Relaxed crystal structures

InSnBSe5 (R3m), relaxed in r2SCAN+rVV10:
{"group": "R3m", "cell": {"a": 3.749, "c": 46.539}, "sites": [["In", "3a", 0, 0, 0], ["Sn", "3a", 0, 0, 0.1328], ["B", "3a", 0, 0, 0.2534], ["Se", "3a", 0, 0, 0.2955], ["Se", "3a", 0, 0, 0.4319], ["Se", "3a", 0, 0, 0.5682], ["Se", "3a", 0, 0, 0.6978], ["Se", "3a", 0, 0, 0.834]]}

InSnBSe5 (C2/m), relaxed in r2SCAN+rVV10:
{"group": "C2/m", "cell": {"a": 6.443, "b": 18.538, "c": 7.054, "beta": 108.04}, "sites": [["In", "4g", 0, 0.402, 0], ["Sn", "4g", 0, 0.1968, 0], ["B", "4i", 0.0766, 0, 0.2225], ["Se", "4i", 0.7791, 0, 0.2474], ["Se", "8j", 0.2434, 0.0909, 0.2553], ["Se", "8j", 0.7471, 0.2016, 0.2358]]}

InSnBSe5 (P-1), relaxed in r2SCAN+rVV10:
{"group": "P-1", "cell": {"a": 7.333, "b": 7.535, "c": 15.696, "alpha": 90.44, "beta": 76.15, "gamma": 73.92}, "sites": [["Sn", "2i", 0.9801, 0.8868, 0.1093], ["Sn", "2i", 0.9857, 0.3781, 0.1112], ["In", "2i", 0.135, 0.6004, 0.3194], ["In", "2i", 0.6613, 0.2192, 0.3462], ["B", "2i", 0.183, 0.0799, 0.3026], ["B", "2i", 0.616, 0.73, 0.3338], ["Se", "2i", 0.2282, 0.8518, 0.2141], ["Se", "2i", 0.2312, 0.2876, 0.2192], ["Se", "2i", 0.2239, 0.0702, 0.0137], ["Se", "2i", 0.2188, 0.5645, 0.025], ["Se", "2i", 0.7189, 0.2098, 0.1757], ["Se", "2i", 0.7239, 0.698, 0.1976], ["Se", "2i", 0.9572, 0.1473, 0.4101], ["Se", "2i", 0.7903, 0.707, 0.4175], ["Se", "2i", 0.4331, 0.5647, 0.3912], ["Se", "2i", 0.4189, 1.0013, 0.369]]}

InSnBSe5 (P3), relaxed in r2SCAN+rVV10:
{"group": "P3", "cell": {"a": 6.728, "c": 29.225}, "sites": [["Sn", "1a", 0, 0, 0], ["B", "3d", 0.4956, -0.0057, 0.029], ["B", "3d", 0.5014, 1.0058, 0.971], ["Se", "3d", 0.1744, 0.3445, 0.0587], ["Se", "1c", "2/3", "1/3", 0.0599], ["Se", "3d", 0.8299, 0.6555, 0.9413], ["Se", "1b", "1/3", "2/3", 0.94], ["Se", "3d", 0.3355, 0.0017, 0.1801], ["Sn", "1a", 0, 0, 0.2332], ["Sn", "1b", "1/3", "2/3", 0.2333], ["Sn", "1c", "2/3", "1/3", 0.2337], ["Se", "3d", 0.667, -0.0009, 0.2867], ["Se", "3d", 0.3333, 0.0001, 0.3903], ["In", "1a", 0, 0, 0.4371], ["In", "1b", "1/3", "2/3", 0.4371], ["In", "1c", "2/3", "1/3", 0.4372], ["Se", "3d", 0.6659, -0.0001, 0.5011], ["In", "3d", 0.334, -0.0001, 0.5651], ["Se", "1a", 0, 0, 0.6115], ["Se", "1b", "1/3", "2/3", 0.6123], ["Se", "1c", "2/3", "1/3", 0.6122], ["Se", "3d", 0.6726, 0.0012, 0.715], ["Se", "1a", 0, 0, 0.7678], ["Sn", "1b", "1/3", "2/3", 0.7679], ["Sn", "1c", "2/3", "1/3", 0.7684], ["Se", "3d", 0.331, -0.002, 0.8207]]}

SnB6Se8 (P-3m1), relaxed in r2SCAN+rVV10:
{"group": "P-3m1", "cell": {"a": 6.771, "c": 6.84}, "sites": [["Sn", "1a", 0, 0, 0], ["B", "6i", 0.4967, 0.5033, 0.1238], ["Se", "6i", 0.1725, 0.8275, 0.2499], ["Se", "2d", "2/3", "1/3", 0.2544]]}

InSnBSe5 (P-1), relaxed in r2SCAN+rVV10:
{"group": "P-1", "cell": {"a": 6.699, "b": 7.777, "c": 32.73, "alpha": 89.61, "beta": 84.58, "gamma": 90.03}, "sites": [["Se", "2i", 0.6607, 0.3505, 0.1172], ["Se", "2i", 0.4477, 0.6725, 0.0327], ["Se", "2i", 0.0452, 0.639, 0.1118], ["Se", "2i", 0.0951, 0.3527, 0.0445], ["Se", "2i", 0.3721, 0.9949, 0.1099], ["Se", "2i", 0.7608, 0.0034, 0.0475], ["B", "2i", 0.9178, 0.4311, 0.0918], ["B", "2i", 0.2134, 0.5688, 0.0623], ["B", "2i", 0.5127, 0.8733, 0.0635], ["B", "2i", 0.6123, 0.1324, 0.0918], ["Se", "2i", 0.8023, 0.0089, 0.2109], ["Se", "2i", 0.8002, 0.5118, 0.2124], ["Se", "2i", 0.299, 0.2598, 0.2113], ["Se", "2i", 0.3008, 0.7565, 0.2116], ["Sn", "2i", 0.4458, 0.0068, 0.2585], ["Sn", "2i", 0.4441, 0.508, 0.2599], ["Sn", "2i", 0.9453, 0.2569, 0.2593], ["Sn", "2i", 0.9451, 0.7581, 0.2597], ["Se", "2i", 0.0909, 0.0062, 0.307], ["Se", "2i", 0.0892, 0.5048, 0.3075], ["Se", "2i", 0.5894, 0.2545, 0.3068], ["Se", "2i", 0.5889, 0.7581, 0.3073], ["Se", "2i", 0.7127, 0.0031, 0.4005], ["Se", "2i", 0.7126, 0.5029, 0.4004], ["Se", "2i", 0.2129, 0.2528, 0.4005], ["Se", "2i", 0.2124, 0.7529, 0.4004], ["In", "2i", 0.3592, 0.0015, 0.4426], ["In", "2i", 0.3593, 0.5019, 0.4426], ["In", "2i", 0.8594, 0.2518, 0.4426], ["In", "2i", 0.8592, 0.7518, 0.4426], ["Se", "1b", 0, 0, 0.5], ["Se", "1g", 0, 0.5, 0.5], ["Se", "2i", 0.5001, 0.2501, 0.5001]]}

InSnBSe5 (P-1), relaxed in r2SCAN+rVV10:
{"group": "P-1", "cell": {"a": 8.847, "b": 7.612, "c": 6.59, "alpha": 81.14, "beta": 84.83, "gamma": 103.96}, "sites": [["B", "2i", 0.7517, 0.6413, 0.6143], ["In", "2i", 0.6764, 0.6659, 0.1023], ["Sn", "2i", 0.1632, 0.8399, 0.4546], ["Se", "2i", 0.911, 0.8259, 0.7431], ["Se", "2i", 0.6536, 0.418, 0.8536], ["Se", "2i", 0.8661, 0.5777, 0.361], ["Se", "2i", 0.6564, 0.9659, 0.257], ["Se", "2i", 0.5601, 0.74, 0.5622]]}

InSnBSe5 (P3), relaxed in r2SCAN+rVV10:
{"group": "P3", "cell": {"a": 6.762, "c": 29.669}, "sites": [["Sn", "1a", 0, 0, 0], ["B", "3d", 0.4967, 0.994, 0.0281], ["B", "3d", 0.5034, 0.0063, 0.971], ["Se", "3d", 0.1736, 0.3452, 0.0573], ["Se", "1c", "2/3", "1/3", 0.0585], ["Se", "3d", 0.8266, 0.6552, 0.942], ["Se", "1b", "1/3", "2/3", 0.9406], ["Se", "3d", 0.3356, 0.0017, 0.1769], ["Sn", "1a", 0, 0, 0.2291], ["Sn", "1b", "1/3", "2/3", 0.2293], ["Sn", "1c", "2/3", "1/3", 0.2296], ["Se", "3d", 0.667, -0.0009, 0.2814], ["Se", "3d", 0.3333, 0.0002, 0.3833], ["In", "1a", 0, 0, 0.4297], ["In", "1b", "1/3", "2/3", 0.4295], ["In", "1c", "2/3", "1/3", 0.4297], ["Se", "3d", 0.6663, -0.0002, 0.4872], ["In", "3d", 0.6667, -0.0001, 0.5717], ["Se", "1a", 0, 0, 0.6155], ["Se", "1b", "1/3", "2/3", 0.6158], ["Se", "1c", "2/3", "1/3", 0.6157], ["Se", "3d", 0.3305, 0.0014, 0.72], ["Se", "1a", 0, 0, 0.772], ["Sn", "1b", "1/3", "2/3", 0.7717], ["Sn", "1c", "2/3", "1/3", 0.7722], ["Se", "3d", 0.6682, -0.0024, 0.8236]]}

InSnBSe5 (P-1), relaxed in r2SCAN+rVV10:
{"group": "P-1", "cell": {"a": 9.661, "b": 10.693, "c": 7.719, "alpha": 89.68, "beta": 97.75, "gamma": 105.36}, "sites": [["In", "2i", 0.3296, 0.6839, 0.4673], ["Sn", "2i", 0.3306, 0.7201, 0.9559], ["In", "2i", 0.1482, 0.379, 0.7208], ["Sn", "2i", 0.1428, 0.9659, 0.2294], ["B", "2i", 0.2989, 0.0684, 0.7258], ["B", "2i", 0.2961, 0.3299, 0.2204], ["Se", "2i", 0.1016, 0.1914, 0.1632], ["Se", "2i", 0.1327, 0.7089, 0.1945], ["Se", "2i", 0.3124, 0.4564, 1.0172], ["Se", "2i", 0.3075, 0.9687, 0.9547], ["Se", "2i", 0.1117, 0.1289, 0.6493], ["Se", "2i", 0.1237, 0.6214, 0.6896], ["Se", "2i", 0.309, 0.4314, 0.451], ["Se", "2i", 0.3133, 0.9545, 0.5192], ["Se", "2i", 0.4643, 0.2371, 0.257], ["Se", "2i", 0.4661, 0.2422, 0.7596]]}

InSnBSe5 (P3), relaxed in r2SCAN+rVV10:
{"group": "P3", "cell": {"a": 6.708, "c": 29.304}, "sites": [["Se", "1a", 0, 0, 0], ["B", "3d", 0.4977, 0.9958, 0.0287], ["B", "3d", 0.5024, 0.0043, 0.9711], ["Se", "3d", 0.1725, 0.3432, 0.0587], ["Se", "1c", "2/3", "1/3", 0.0595], ["Se", "3d", 0.8274, 0.6568, 0.9412], ["Se", "1b", "1/3", "2/3", 0.9403], ["Se", "3d", 0.3347, 0.0011, 0.1787], ["In", "3d", 0.6668, -0.0007, 0.2258], ["Se", "1a", 0, 0, 0.2892], ["Se", "1b", "1/3", "2/3", 0.2894], ["Se", "1c", "2/3", "1/3", 0.2899], ["In", "3d", 0.3341, 0.0007, 0.3534], ["Se", "3d", 0.6668, -0.0006, 0.4004], ["Se", "1a", 0, 0, 0.5044], ["Se", "1b", "1/3", "2/3", 0.5044], ["Se", "1c", "2/3", "1/3", 0.5044], ["Sn", "3d", 0.3333, 0, 0.5576], ["Se", "3d", 0.6667, 0.0001, 0.6109], ["Se", "1a", 0, 0, 0.7141], ["Se", "1b", "1/3", "2/3", 0.7138], ["Se", "1c", "2/3", "1/3", 0.714], ["Sn", "3d", 0.3335, -0.0003, 0.7672], ["Se", "3d", 0.6656, 0.9992, 0.8205]]}

InSnBSe5 (P1), relaxed in r2SCAN+rVV10:
{"group": "P1", "cell": {"a": 6.724, "b": 6.724, "c": 29.395, "alpha": 89.93, "beta": 90.16, "gamma": 120.24}, "sites": [["Se", "1a", 0.055, 0, 0], ["B", "1a", 0.553, 0.996, 0.0286], ["B", "1a", 0.0595, 0.5017, 0.0287], ["B", "1a", 0.5528, 0.5023, 0.0287], ["B", "1a", 0.5571, 0.0041, 0.9712], ["B", "1a", 0.0505, 0.4977, 0.9714], ["B", "1a", 0.5563, 0.4971, 0.9714], ["Se", "1a", 0.228, 0.3439, 0.0588], ["Se", "1a", 0.7126, 0.8299, 0.0584], ["Se", "1a", 0.2265, 0.8274, 0.0585], ["Se", "1a", 0.722, 0.3335, 0.0594], ["Se", "1a", 0.8821, 0.6566, 0.9417], ["Se", "1a", 0.3981, 0.1703, 0.9413], ["Se", "1a", 0.8836, 0.1724, 0.9414], ["Se", "1a", 0.3875, 0.6662, 0.9405], ["Se", "1a", 0.3618, 0.001, 0.179], ["Se", "1a", 0.0274, 0.3327, 0.1785], ["Se", "1a", 0.6928, 0.6635, 0.1791], ["In", "1a", 0.6917, -0.0057, 0.2251], ["In", "1a", 0.025, 0.6605, 0.2252], ["In", "1a", 0.356, 0.3271, 0.226], ["Se", "1a", 0, 0.0351, 0.2901], ["Se", "1a", 0.3327, 0.7007, 0.2901], ["Se", "1a", 0.6666, 0.3682, 0.2908], ["In", "1a", 0.375, 0.0099, 0.355], ["In", "1a", 0.0412, 0.343, 0.355], ["In", "1a", 0.7075, 0.6745, 0.3557], ["Se", "1a", 0.7034, 0.0057, 0.4016], ["Se", "1a", 0.038, 0.6729, 0.4019], ["Se", "1a", 0.3686, 0.338, 0.402], ["Se", "1a", 0.0368, -0.0031, 0.5061], ["Se", "1a", 0.3703, 0.6637, 0.5061], ["Se", "1a", 0.7036, 0.3303, 0.506], ["Sn", "1a", 0.371, -0.0029, 0.5591], ["Sn", "1a", 0.0376, 0.3304, 0.5591], ["Sn", "1a", 0.7044, 0.6638, 0.5591], ["Se", "1a", 0.7051, -0.0028, 0.6121], ["Se", "1a", 0.0383, 0.6637, 0.6121], ["Se", "1a", 0.3717, 0.3303, 0.6121], ["Se", "1a", 0.0397, -0.0028, 0.7149], ["Se", "1a", 0.3732, 0.664, 0.7146], ["Se", "1a", 0.7064, 0.3307, 0.7148], ["Sn", "1a", 0.3739, -0.003, 0.7678], ["Sn", "1a", 0.0407, 0.331, 0.7678], ["Sn", "1a", 0.7066, 0.6638, 0.7678], ["Se", "1a", 0.7068, -0.0032, 0.8209], ["Se", "1a", 0.0419, 0.6637, 0.8209], ["Se", "1a", 0.3744, 0.3315, 0.8209]]}

InSnBSe5 (P-1), relaxed in r2SCAN+rVV10:
{"group": "P-1", "cell": {"a": 6.664, "b": 6.668, "c": 39.154, "alpha": 91.73, "beta": 86.14, "gamma": 119.73}, "sites": [["B", "2i", -0.0085, -0.0007, 0.0215], ["B", "2i", 0.4914, -0.0008, 0.0215], ["B", "2i", -0.0087, 0.4991, 0.0215], ["B", "2i", 0.4913, 0.4993, 0.0215], ["Se", "2i", 0.1486, 0.332, 0.0447], ["Se", "2i", 0.6478, 0.332, 0.0446], ["Se", "2i", 0.1485, 0.8311, 0.0446], ["Se", "2i", 0.6495, 0.8328, 0.0446], ["Se", "2i", 0.1158, 0.0017, 0.1374], ["Se", "2i", 0.4464, 0.6639, 0.1374], ["Se", "2i", 0.7839, 0.3325, 0.1375], ["Sn", "2i", 0.4324, -0.0016, 0.1775], ["Sn", "2i", 0.099, 0.3318, 0.1779], ["Sn", "2i", 0.766, 0.6653, 0.1774], ["Se", "2i", 0.7485, -0.0043, 0.2177], ["Se", "2i", 0.0828, 0.6659, 0.2177], ["Se", "2i", 0.4175, 0.3312, 0.2177], ["Se", "2i", 0.0575, 0.0019, 0.2974], ["Se", "2i", 0.3824, 0.6658, 0.2966], ["Se", "2i", 0.7244, 0.328, 0.2947], ["In", "2i", 0.3805, 0.0028, 0.3324], ["In", "2i", 0.0364, 0.3341, 0.3327], ["In", "2i", 0.7074, 0.6604, 0.3298], ["Se", "2i", 0.7044, 0.015, 0.3807], ["Se", "2i", 0.0301, 0.6666, 0.3813], ["Se", "2i", 0.3975, 0.3556, 0.3773], ["Se", "2i", 1.0028, -0.0016, 0.4291], ["Sn", "2i", 0.3423, 0.6585, 0.425], ["In", "2i", 0.6616, 0.3303, 0.4265], ["Se", "2i", 0.2935, -0.0185, 0.4629], ["Se", "2i", -0.016, 0.3083, 0.4624], ["Se", "2i", 0.6262, 0.6297, 0.4759]]}

InSnBSe5 (P-1), relaxed in r2SCAN+rVV10:
{"group": "P-1", "cell": {"a": 7.754, "b": 9.821, "c": 11.758, "alpha": 76.78, "beta": 80.88, "gamma": 67.09}, "sites": [["In", "2i", 0.0462, 0.1171, 0.1159], ["In", "2i", 0.4539, 0.931, 0.8847], ["Sn", "2i", 0.124, 0.3513, 0.294], ["Sn", "2i", 0.3737, 0.6461, 0.7108], ["B", "2i", 0.2324, 0.5804, 0.4179], ["B", "2i", 0.2523, 0.6498, 0.185], ["Se", "2i", 0.0193, 0.6526, 0.3033], ["Se", "2i", 0.1143, 0.5846, 0.8688], ["Se", "2i", 0.1356, 0.714, 0.5415], ["Se", "2i", 0.1958, 0.8327, 0.0549], ["Se", "2i", 0.2375, 0.9346, 0.7267], ["Se", "2i", 0.2764, 0.06, 0.2896], ["Se", "2i", 0.2991, 0.1926, 0.9489], ["Se", "2i", 0.3379, 0.3471, 0.4618], ["Se", "2i", 0.367, 0.4456, 0.1267], ["Se", "2i", 0.4267, 0.6539, 0.3021]]}
